Relaxed point defects in MgB7 (Imma)

Each is one defect in a periodic cell, named by the atoms that it adds and removes. Nearby atoms may have rearranged, and its site needn't be the most stable one. Unless it was free, the lattice is the bulk crystal's, which may come from another functional.

One interstitial C atom (B224CMg32, charge +3, atomic moments summing to 0.5 μB), relaxed in r2SCAN:
257
Lattice="0 -10.4362 8.0997 0 10.4362 8.0997 -11.9142 0 8.0997" pbc="T T T"
B -0.931 -0.659 1.325
B 0 0.868 1.402
B -2.052 -0.661 2.725
Mg -0.001 -2.646 2.963
B 0.001 1.395 3.111
B -4.454 0.819 3.686
B -1.528 0.814 3.696
B -2.976 -1.733 3.849
B -2.981 1.737 4.247
B -4.449 -0.81 4.412
B -1.507 -0.816 4.411
B 0 -3.748 4.993
B -0.001 -1.475 4.985
Mg -0.002 2.409 5.24
B -3.907 0.67 5.372
B -2.055 0.662 5.378
B -2.086 4.526 5.402
B -2.98 -4.358 5.481
B -2.981 -0.86 5.475
Mg -4.465 -2.611 6.07
Mg -1.496 -2.608 6.063
B 0.001 -4.351 6.674
B -5.954 -0.858 6.672
B 0 -0.873 6.676
B 0 6.061 6.689
B -0.918 -5.881 6.777
B -6.882 0.666 6.779
B -5.029 0.67 6.778
B -0.93 0.652 6.787
B -0.933 4.542 6.776
Mg -3.05 2.574 7.035
B -2.975 -3.74 7.172
B -2.977 -1.47 7.153
B -4.485 -4.404 7.738
B -1.469 -4.399 7.734
B -10.44 -0.807 7.742
B -7.425 -0.81 7.741
B -4.487 -0.808 7.733
B -1.473 -0.82 7.738
B -4.488 6.026 7.736
B -1.474 6.03 7.739
B 0 -8.691 7.912
B 0 -6.947 7.902
B -5.957 1.737 7.903
B 0 1.732 7.902
B -5.964 3.482 7.905
B 0 3.476 7.895
B -5.959 -3.482 8.296
B 0 -3.485 8.306
B -5.958 -1.734 8.299
B 0 -1.738 8.305
B 0 6.955 8.298
B 0 8.706 8.303
B -4.477 -6.027 8.464
B -1.477 -6.031 8.457
B -10.438 0.82 8.458
B -7.424 0.815 8.464
B -4.485 0.817 8.464
B -1.473 0.817 8.463
B -4.488 4.4 8.463
B -1.472 4.398 8.46
B -2.978 -8.955 9.03
B -2.961 -6.71 9.034
B -8.935 1.481 9.03
B -2.977 1.472 9.046
B -8.954 3.727 9.034
B -2.979 3.745 9.038
Mg -8.913 -2.625 9.2
Mg -3.157 -2.528 9.171
Mg -3.001 7.812 9.2
B -6.887 -4.554 9.421
B -0.941 -4.552 9.414
B -5.039 -4.55 9.421
B -10.983 -0.659 9.425
B -6.882 -0.663 9.424
B -5.03 -0.662 9.422
B -0.933 -0.654 9.414
B -6.875 5.887 9.421
B -5.027 5.882 9.421
B -0.926 5.881 9.423
B -5.956 -6.08 9.528
C -0.001 -6.019 9.459
B -5.952 0.863 9.529
B 0 0.868 9.524
B -5.959 4.357 9.528
B -0.001 4.354 9.523
Mg -1.503 -7.855 10.147
Mg -4.482 -7.829 10.106
Mg -10.411 2.581 10.145
Mg -7.433 2.606 10.107
Mg -4.464 2.612 10.13
Mg -1.49 2.613 10.129
B -2.987 -9.573 10.719
B -2.983 -6.067 10.694
B -8.926 0.863 10.72
B -2.979 0.865 10.726
B -8.932 4.369 10.694
B -2.98 4.356 10.725
B -9.865 -4.554 10.831
B -8.01 -4.553 10.83
B -3.929 -4.547 10.82
B -2.099 -4.523 10.784
B -9.862 -0.661 10.824
B -8.008 -0.662 10.828
B -3.908 -0.662 10.832
B -2.054 -0.659 10.826
B -7.984 5.89 10.82
B -3.905 5.883 10.83
B -2.049 5.882 10.83
B -3.906 9.774 10.827
B 0 -6.516 11.104
Mg -6.036 -2.601 11.067
Mg -5.877 7.836 11.067
B -5.958 -8.957 11.214
B -5.953 -6.696 11.215
B -5.956 1.478 11.214
B 0 1.468 11.207
B -5.962 3.74 11.215
B 0 3.75 11.209
B -10.406 -6.034 11.791
B -7.462 -6.032 11.79
B -4.451 -6.035 11.788
B -1.557 -6.001 11.777
B -10.387 0.814 11.796
B -7.461 0.819 11.786
B -4.45 0.816 11.79
B -1.509 0.817 11.789
B -10.357 4.436 11.776
B -7.463 4.401 11.788
B -4.452 4.404 11.79
B -1.508 4.402 11.79
B -2.989 -3.464 11.927
B -8.938 -1.733 11.949
B -8.925 6.972 11.926
B 0 -5.085 12.03
B -8.936 -3.482 11.954
B -2.985 -1.731 11.951
B -2.978 6.954 11.954
B -8.934 1.737 12.347
B -8.935 -6.955 12.352
B -2.985 -6.963 12.356
B -2.978 1.735 12.352
B -8.929 3.474 12.356
B -2.979 3.481 12.352
B -10.406 -4.407 12.518
B -7.462 -4.405 12.514
B -4.448 -4.395 12.509
B -1.57 -4.404 12.518
B -10.407 -0.816 12.511
B -7.465 -0.811 12.512
B -4.454 -0.814 12.516
B -1.52 -0.816 12.509
B -10.344 6.033 12.517
B -7.466 6.04 12.509
B -4.452 6.032 12.514
B -1.509 6.029 12.518
B 0 -3.756 13.087
B -5.952 -3.74 13.087
B -5.96 -1.473 13.088
B -0.001 -1.457 13.076
B -5.962 6.696 13.087
B -5.956 8.963 13.088
Mg -5.998 -7.835 13.239
Mg -5.917 2.602 13.239
Mg 0.001 2.604 13.21
B -8.01 -9.773 13.472
B -9.861 -5.887 13.479
B -8.008 -5.885 13.475
B -3.92 -5.892 13.473
B -9.86 0.663 13.478
B -8.008 0.67 13.472
B -3.905 0.663 13.472
B -2.049 0.662 13.473
B -9.829 4.526 13.5
B -7.995 4.545 13.473
B -2.053 4.549 13.479
B -3.906 4.551 13.475
B -8.934 -4.358 13.581
B -2.982 -4.362 13.601
B -8.934 -0.86 13.575
B -2.983 -0.865 13.58
B -8.932 6.074 13.601
B -8.932 9.572 13.58
Mg -10.418 -2.608 14.162
Mg -7.449 -2.611 14.171
Mg -4.479 -2.603 14.193
Mg -1.49 -2.588 14.217
Mg -10.425 7.848 14.216
Mg -7.436 7.833 14.194
B -5.958 -4.359 14.771
B -5.962 -0.858 14.772
B -0.001 -0.856 14.788
B -5.955 6.077 14.771
B -10.997 -5.881 14.877
B -6.888 -5.885 14.879
B -5.037 -5.889 14.878
B -10.985 0.652 14.886
B -6.886 0.67 14.878
B -5.033 0.666 14.878
B -0.93 0.673 14.875
B -10.982 4.542 14.875
B -6.877 4.548 14.878
B -5.026 4.551 14.88
Mg -8.863 -7.856 15.082
Mg -8.866 2.573 15.135
Mg -3.052 2.58 15.082
B -8.939 -3.74 15.272
B -2.978 -3.744 15.267
B -8.938 -1.47 15.253
B -2.984 -1.466 15.273
B -8.936 6.692 15.267
B -8.931 8.97 15.273
B -10.445 -4.399 15.834
B -7.43 -4.404 15.838
B -10.441 -0.821 15.837
B -7.427 -0.808 15.833
B -4.489 -0.81 15.84
B -1.474 -0.807 15.842
B -10.441 6.03 15.839
B -7.427 6.026 15.835
B -5.958 1.737 16.003
B -5.951 3.482 16.004
B -5.955 -3.482 16.396
B -5.956 -1.734 16.398
B -10.437 -6.032 16.557
B -7.437 -6.027 16.563
B -10.442 0.816 16.562
B -7.43 0.817 16.564
B -4.491 0.815 16.563
B -1.477 0.821 16.558
B -10.442 4.398 16.56
B -7.426 4.4 16.563
B -8.937 1.472 17.146
B -8.936 3.745 17.138
Mg -8.755 -2.529 17.271
B -10.973 -4.552 17.513
B -10.981 -0.654 17.513
B -6.884 -0.662 17.522
B -5.032 -0.663 17.523
B -10.988 5.881 17.523
B -5.961 0.863 17.629
Mg -10.424 2.613 18.228
Mg -7.45 2.612 18.231
B -8.934 0.865 18.826
B -8.935 4.356 18.825
B -9.815 -4.523 18.882
B -9.86 -0.659 18.926
B -8.005 -0.661 18.932
Mg -11.913 -2.365 19.06
B -10.406 0.817 19.888
B -7.464 0.815 19.89
B -8.929 -1.731 20.051
B -8.937 1.735 20.452
B -10.393 -0.816 20.608
B -7.46 -0.815 20.616
B -9.865 0.662 21.572
B -10.984 0.673 22.974

One interstitial Ag atom (AgB112Mg16, charge +3), loosely relaxed in r2SCAN:
129
Lattice="-5.9571 0 -8.0997 -5.9571 0 8.0997 0 10.4362 0" pbc="T T T"
B -5.956 6.946 -7.888
B -5.959 8.699 -7.892
B -5.027 5.85 -6.784
B -6.899 5.861 -6.775
B -6.909 9.784 -6.782
B -5.033 9.794 -6.787
B -5.974 0.863 -6.662
B -5.973 4.348 -6.661
Mg -4.491 2.604 -6.083
Mg -4.785 7.82 -5.357
Ag -7.058 7.826 -5.14
B -5.975 1.473 -4.975
B -5.973 3.734 -4.973
B -7.484 0.834 -4.391
B -4.455 0.83 -4.398
B -7.486 4.379 -4.386
B -4.456 4.378 -4.401
B -8.965 1.748 -3.831
B -2.982 1.739 -3.837
B -8.967 3.469 -3.834
B -2.982 3.47 -3.84
B -4.44 6.007 -3.681
B -4.444 9.631 -3.682
B -7.531 5.967 -3.633
B -7.539 9.679 -3.639
B -5.951 6.758 -3.209
B -5.954 8.871 -3.224
Mg -5.953 2.6 -2.941
B -9.896 0.689 -2.709
B -8.041 0.693 -2.705
B -3.913 0.665 -2.722
B -2.055 0.667 -2.725
B -9.898 4.524 -2.712
B -8.046 4.517 -2.703
B -3.914 4.538 -2.726
B -2.056 4.54 -2.721
B -8.962 6.055 -2.595
B -2.977 6.064 -2.617
B -8.966 9.596 -2.606
B -2.978 9.578 -2.628
Mg -7.478 7.818 -2.017
Mg -4.455 7.818 -2.017
Mg -1.48 7.821 -1.984
B -5.982 6.036 -1.424
B -5.987 9.597 -1.436
B -6.904 0.679 -1.329
B -5.037 0.664 -1.333
B -6.905 4.523 -1.328
B -5.038 4.535 -1.337
Mg -9.024 2.612 -1.1
Mg -2.883 2.611 -1.098
B -8.959 6.686 -0.918
B -2.986 6.678 -0.938
B -8.964 8.957 -0.921
B -2.988 8.963 -0.94
B -10.453 6.016 -0.36
B -7.434 5.999 -0.385
B -4.487 6.018 -0.38
B -1.471 6.021 -0.352
B -10.457 9.63 -0.36
B -7.441 9.637 -0.394
B -4.495 9.615 -0.382
B -1.478 9.625 -0.36
B -5.967 1.729 -0.206
B -5.968 3.465 -0.21
B -5.965 6.943 0.198
B -5.972 8.689 0.186
B -10.455 0.815 0.366
B -7.444 0.82 0.353
B -4.501 0.804 0.356
B -1.491 0.82 0.358
B -10.459 4.387 0.366
B -7.441 4.376 0.36
B -4.505 4.385 0.354
B -1.485 4.388 0.369
B -8.945 1.479 0.936
B -2.997 1.463 0.939
B -8.943 3.725 0.94
B -2.993 3.741 0.943
Mg -8.367 7.814 1.001
Mg -3.178 7.814 1.032
B -6.883 5.854 1.321
B -5.043 5.871 1.319
B -6.892 9.777 1.31
B -5.051 9.762 1.314
B -5.97 0.858 1.415
B -5.964 4.341 1.406
Mg -7.455 2.601 2.02
Mg -4.489 2.603 2.009
Mg -1.497 2.604 2.019
B -8.935 0.879 2.638
B -3.019 0.887 2.645
B -8.93 4.324 2.63
B -3.01 4.331 2.631
B -9.827 5.808 2.72
B -2.106 5.819 2.749
B -7.989 5.854 2.738
B -3.943 5.86 2.749
B -9.835 9.835 2.718
B -7.993 9.785 2.729
B -3.95 9.786 2.745
B -2.113 9.836 2.733
Mg -5.786 7.823 3.029
B -5.971 1.475 3.103
B -5.967 3.73 3.113
B -7.466 0.822 3.69
B -4.466 0.836 3.702
B -7.464 4.386 3.698
B -4.474 4.383 3.7
B -8.906 8.713 3.847
B -8.904 6.928 3.853
B -3.086 6.926 3.903
B -3.091 8.722 3.895
B -7.465 6.019 4.427
B -4.501 6.001 4.442
B -7.467 9.623 4.422
B -4.506 9.649 4.443
B -5.975 6.683 5.009
B -5.976 8.962 5.008
Mg -5.949 2.6 5.156
Mg -4.505 7.821 6.119
B -5.971 6.06 6.692
B -5.973 9.583 6.687
B -6.898 0.671 6.782
B -5.05 0.679 6.789
B -6.898 4.537 6.788
B -5.051 4.531 6.788
B -5.974 1.737 7.909
B -5.974 3.47 7.907

One interstitial Ag atom (AgB112Mg16, charge -1), loosely relaxed in r2SCAN:
129
Lattice="-5.9571 0 -8.0997 -5.9571 0 8.0997 0 10.4362 0" pbc="T T T"
B -5.966 6.972 -7.891
B -5.966 8.681 -7.882
B -6.904 5.908 -6.785
B -5.061 5.911 -6.781
B -6.904 9.741 -6.777
B -5.056 9.74 -6.771
B -5.988 0.807 -6.671
B -5.989 4.404 -6.686
B -3.973 5.959 -5.367
B -3.964 9.708 -5.36
Mg -5.851 7.826 -5.158
B -5.949 1.495 -5
B -5.951 3.729 -5.007
B -4.469 4.481 -4.456
B -7.463 0.809 -4.416
B -4.458 0.753 -4.438
B -7.462 4.413 -4.422
B -8.935 1.732 -3.842
B -8.936 3.489 -3.844
B -7.46 6.041 -3.69
B -4.453 6.065 -3.676
B -7.461 9.613 -3.685
B -4.451 9.589 -3.671
B -2.982 1.793 -3.168
B -2.982 3.406 -3.142
B -5.969 6.734 -3.116
B -5.968 8.921 -3.111
Mg -5.561 2.622 -2.97
B -3.989 0.574 -2.692
B -9.874 0.652 -2.731
B -7.995 0.652 -2.731
B -9.875 4.567 -2.737
B -7.996 4.567 -2.737
B -3.991 4.637 -2.701
B -8.935 6.081 -2.624
B -2.978 6.145 -2.635
B -2.979 9.506 -2.627
B -8.935 9.573 -2.622
Mg -10.4 7.827 -2.047
Mg -7.471 7.827 -2.047
Mg -4.471 7.826 -2.03
B -5.966 6.13 -1.418
B -5.966 9.528 -1.417
B -6.875 0.622 -1.344
B -5.043 0.583 -1.324
B -6.875 4.598 -1.348
B -5.047 4.64 -1.333
Mg -8.938 2.612 -1.193
Mg -2.99 2.59 -0.975
B -8.936 6.718 -0.923
B -2.978 6.738 -0.933
B -8.935 8.932 -0.919
B -2.978 8.912 -0.927
B -10.454 6.073 -0.36
B -7.417 6.073 -0.361
B -4.483 6.071 -0.364
B -1.474 6.069 -0.365
B -10.45 9.581 -0.354
B -7.421 9.582 -0.354
B -4.481 9.582 -0.355
B -1.475 9.582 -0.356
B -5.927 1.711 -0.267
B -5.927 3.507 -0.269
B -5.948 6.973 0.209
B -5.948 8.682 0.218
B -10.471 0.76 0.319
B -7.4 0.762 0.32
B -4.485 4.429 0.347
B -1.471 4.426 0.346
B -10.474 4.453 0.316
B -7.396 4.453 0.316
B -4.484 0.786 0.354
B -1.473 0.786 0.352
B -8.936 1.343 0.88
B -2.978 1.42 0.95
B -2.978 3.794 0.943
B -8.935 3.872 0.874
Mg -2.976 7.824 1.129
Mg -8.93 7.825 1.16
B -6.853 5.913 1.319
B -5.01 5.909 1.315
B -6.857 9.739 1.329
B -5.01 9.741 1.323
B -5.926 0.807 1.43
B -5.925 4.405 1.413
Mg -10.734 2.607 1.536
Mg -7.138 2.607 1.54
Mg -4.413 2.609 2.08
Mg -1.544 2.609 2.08
B -8.932 4.594 2.43
B -8.933 0.647 2.45
B -2.978 0.837 2.634
B -2.978 4.383 2.625
B -3.909 5.904 2.731
B -2.047 5.904 2.731
B -7.94 5.963 2.732
B -7.95 9.705 2.739
B -3.909 9.752 2.736
B -2.047 9.752 2.736
Mg -6.063 7.827 2.942
Ag -8.94 2.628 3.019
B -5.964 1.494 3.101
B -5.962 3.729 3.093
B -7.444 4.484 3.64
B -7.456 0.752 3.658
B -4.45 0.809 3.683
B -4.451 4.413 3.678
B -8.935 6.985 3.828
B -2.978 6.96 3.846
B -8.936 8.675 3.839
B -2.978 8.695 3.851
B -4.454 6.041 4.409
B -7.46 6.064 4.423
B -7.463 9.59 4.428
B -4.452 9.613 4.415
B -5.945 6.735 4.985
B -5.946 8.922 4.987
Mg -6.361 2.622 5.129
B -7.927 0.575 5.406
B -7.924 4.635 5.396
Mg -7.443 7.826 6.07
B -5.947 6.128 6.682
B -5.947 9.527 6.682
B -6.871 0.582 6.774
B -5.038 0.621 6.755
B -6.868 4.638 6.766
B -5.038 4.596 6.751
B -5.987 1.71 7.831
B -5.987 3.506 7.83

One interstitial Ag atom (AgB224Mg32, charge +1), relaxed in r2SCAN:
257
Lattice="0 -10.4362 8.0997 0 10.4362 8.0997 -11.9142 0 8.0997" pbc="T T T"
B -0.928 -0.66 1.326
B -0.001 0.863 1.431
B -2.047 -0.656 2.731
B -0.002 1.478 3.118
B -0.005 3.729 3.113
B -4.448 0.835 3.691
B -1.505 0.818 3.692
B -2.971 -1.723 3.855
B -2.976 1.741 4.25
B -4.443 -0.776 4.433
B -1.504 -0.812 4.415
B -0.002 -3.743 4.986
B -0.003 -1.476 4.987
B -3.903 0.678 5.379
B -2.051 0.669 5.376
B -2.049 4.548 5.37
B -2.98 -4.362 5.484
B -2.981 -0.856 5.485
Mg -4.5 -2.609 6.129
Mg -1.49 -2.609 6.075
B -5.959 -0.857 6.679
B 0 -0.856 6.666
B -0.003 6.076 6.679
B -0.928 -5.887 6.774
B -6.886 0.668 6.786
B -5.031 0.668 6.782
B -0.928 0.669 6.773
B -0.929 4.547 6.78
Mg -2.998 2.622 7.003
B -2.977 -3.743 7.163
B -2.977 -1.475 7.164
B -4.487 -4.409 7.74
B -1.475 -4.406 7.735
B -10.446 -0.815 7.742
B -7.429 -0.818 7.739
B -4.487 -0.81 7.74
B -1.474 -0.812 7.735
B -4.47 6.011 7.719
B -1.469 6.022 7.735
B -0.004 -8.702 7.906
B -0.003 -6.96 7.9
B -5.955 1.727 7.906
B -0.003 1.741 7.899
B -5.951 3.465 7.894
B -0.004 3.483 7.907
B -5.956 -3.483 8.299
B -0.009 -3.495 8.295
B -5.956 -1.736 8.299
B -0.009 -1.722 8.296
B -0.004 6.952 8.301
B -0.004 8.702 8.302
B -1.472 -9.614 8.465
B -4.486 -6.033 8.465
B -1.474 -6.036 8.458
B -10.446 0.813 8.465
B -7.428 0.81 8.467
B -4.487 0.814 8.465
B -1.475 0.818 8.458
B -4.475 4.387 8.452
B -1.472 4.396 8.465
B -2.974 -8.947 9.036
B -2.977 -6.696 9.032
B -8.937 1.473 9.034
B -2.976 1.478 9.031
B -8.938 3.724 9.033
B -2.975 3.729 9.038
Mg -2.728 7.827 9.125
Mg -8.913 -2.609 9.187
Mg -3.083 -2.609 9.187
B -5.029 -4.551 9.424
B -0.932 -4.562 9.419
B -6.884 -4.548 9.423
B -10.991 -0.665 9.424
B -6.884 -0.67 9.423
B -5.029 -0.667 9.424
B -0.933 -0.655 9.42
B -6.854 5.816 9.386
B -5.013 5.859 9.396
B -0.928 5.878 9.425
B -5.958 -6.075 9.532
B -0.007 -6.094 9.526
B -5.957 0.856 9.531
B -0.006 0.876 9.525
B -5.945 4.336 9.523
B -0.002 4.355 9.532
Mg -4.468 -7.817 10.122
Mg -1.49 -7.827 10.125
Mg -10.426 2.599 10.127
Mg -7.447 2.601 10.125
Mg -4.468 2.599 10.122
Mg -1.49 2.609 10.125
B -2.972 -9.56 10.724
B -2.978 -6.082 10.719
B -8.936 0.856 10.718
B -2.977 0.863 10.717
B -8.949 4.336 10.728
B -2.973 4.342 10.725
B -9.865 -4.551 10.825
B -3.902 -4.553 10.826
B -2.051 -4.559 10.824
B -8.009 -4.548 10.826
B -9.865 -0.667 10.826
B -8.009 -0.67 10.827
B -3.902 -0.665 10.826
B -2.052 -0.66 10.825
B -3.888 5.85 10.819
B -2.046 5.873 10.83
B -3.888 9.804 10.82
B -8.038 5.816 10.864
Mg -11.815 -2.609 11.062
Mg -5.983 -2.609 11.062
Mg -0.257 -2.609 11.125
B -5.955 -8.943 11.217
B -5.956 -6.691 11.216
B -5.955 1.473 11.214
B -0.004 1.49 11.212
B -5.956 3.725 11.218
B -0.003 3.74 11.219
Mg -5.171 7.827 11.239
B -10.407 -6.032 11.785
B -7.465 -6.028 11.783
B -4.447 -6.031 11.784
B -1.507 -6.04 11.785
B -10.407 0.814 11.784
B -7.465 0.809 11.782
B -4.448 0.813 11.784
B -1.507 0.822 11.784
B -10.419 4.387 11.798
B -7.466 4.385 11.802
B -4.447 4.383 11.791
B -1.505 4.4 11.792
B -2.976 -3.484 11.948
B -2.976 -1.734 11.949
B -8.937 -3.483 11.95
B -8.937 -1.735 11.951
B -8.968 6.934 11.997
B -2.971 6.941 11.954
B -2.975 -6.953 12.344
B -8.938 -6.945 12.344
B -8.938 1.728 12.343
B -2.975 1.735 12.342
B -8.942 3.466 12.357
B -2.976 3.477 12.351
B -10.407 -4.408 12.509
B -7.464 -4.401 12.51
B -4.447 -4.403 12.507
B -1.511 -4.414 12.514
B -10.407 -0.809 12.509
B -7.464 -0.817 12.511
B -4.447 -0.814 12.507
B -1.51 -0.804 12.514
B -10.423 6.012 12.53
B -7.478 6.004 12.536
B -4.443 5.995 12.533
B -1.505 6.03 12.514
B -0.005 -3.76 13.099
B -5.953 -3.743 13.08
B -5.954 -1.475 13.081
B -0.005 -1.458 13.101
B -5.965 6.672 13.088
B -5.966 8.981 13.09
Mg -5.976 -7.806 13.248
Mg -11.894 2.621 13.246
Mg -5.976 2.587 13.248
B -8.017 -9.751 13.487
B -9.862 -5.885 13.468
B -8.008 -5.886 13.464
B -3.899 -5.89 13.464
B -9.862 0.668 13.467
B -8.008 0.669 13.463
B -3.899 0.672 13.463
B -2.05 0.671 13.469
B -9.873 4.528 13.485
B -8.017 4.533 13.488
B -3.903 4.541 13.479
B -2.051 4.549 13.476
B -8.934 -4.361 13.571
B -2.975 -4.359 13.569
B -8.935 -0.857 13.572
B -2.976 -0.859 13.57
B -8.947 6.056 13.596
B -8.948 9.598 13.597
Mg -10.393 -2.609 14.121
Mg -7.464 7.827 14.146
Mg -7.43 -2.609 14.203
Mg -4.469 -2.609 14.186
Mg -1.489 -2.609 14.176
Mg -10.424 7.827 14.163
B -11.913 -4.362 14.765
B -5.945 -4.38 14.752
B -0.004 -0.859 14.78
B -5.947 -0.838 14.753
B -5.958 6.075 14.778
B -10.99 -5.896 14.871
B -6.876 -5.904 14.862
B -5.02 -5.908 14.865
B -10.99 0.678 14.87
B -6.876 0.685 14.861
B -5.02 0.69 14.864
B -0.929 0.67 14.88
B -10.994 4.546 14.886
B -6.885 4.55 14.886
B -5.031 4.55 14.882
Mg -8.918 -7.849 15.102
Mg -8.918 2.631 15.102
Mg -2.998 2.598 15.102
B -2.974 -3.76 15.249
B -2.975 -1.458 15.25
B -8.927 -3.762 15.26
B -8.928 -1.455 15.262
B -8.94 6.693 15.268
B -8.94 8.962 15.269
B -10.451 -4.442 15.816
B -7.416 -4.432 15.813
B -10.45 -0.777 15.816
B -7.415 -0.786 15.813
B -4.47 -0.794 15.819
B -1.468 -0.804 15.835
B -10.446 6.033 15.842
B -7.43 6.036 15.838
B -5.951 1.753 15.993
B -5.955 3.49 16.006
B -5.925 -3.502 16.351
B -5.925 -1.716 16.352
B -7.427 -6.051 16.548
B -7.428 0.833 16.548
B -10.445 -6.053 16.558
B -10.446 0.835 16.558
B -4.475 0.831 16.551
B -10.445 4.405 16.566
B -7.428 4.409 16.567
Mg -9.726 -2.609 17.111
B -8.938 1.493 17.131
B -8.938 3.745 17.135
B -11.006 -4.586 17.53
B -11.006 -0.632 17.53
B -6.855 -0.597 17.486
B -5.013 -0.641 17.496
B -10.991 5.884 17.523
B -5.944 0.882 17.621
Ag -7.448 -2.609 18.22
Mg -10.426 2.619 18.227
Mg -7.447 2.617 18.225
B -8.948 0.882 18.826
B -8.936 4.362 18.819
B -9.88 -4.578 18.953
B -9.88 -0.641 18.953
B -8.039 -0.599 18.963
B -10.419 0.831 19.897
B -7.466 0.832 19.901
B -8.968 -1.716 20.097
B -8.942 1.753 20.455
B -10.423 -0.793 20.63
B -7.477 -0.787 20.635
Mg -11.894 2.596 21.346
B -9.873 0.69 21.584
B -10.994 0.672 22.985
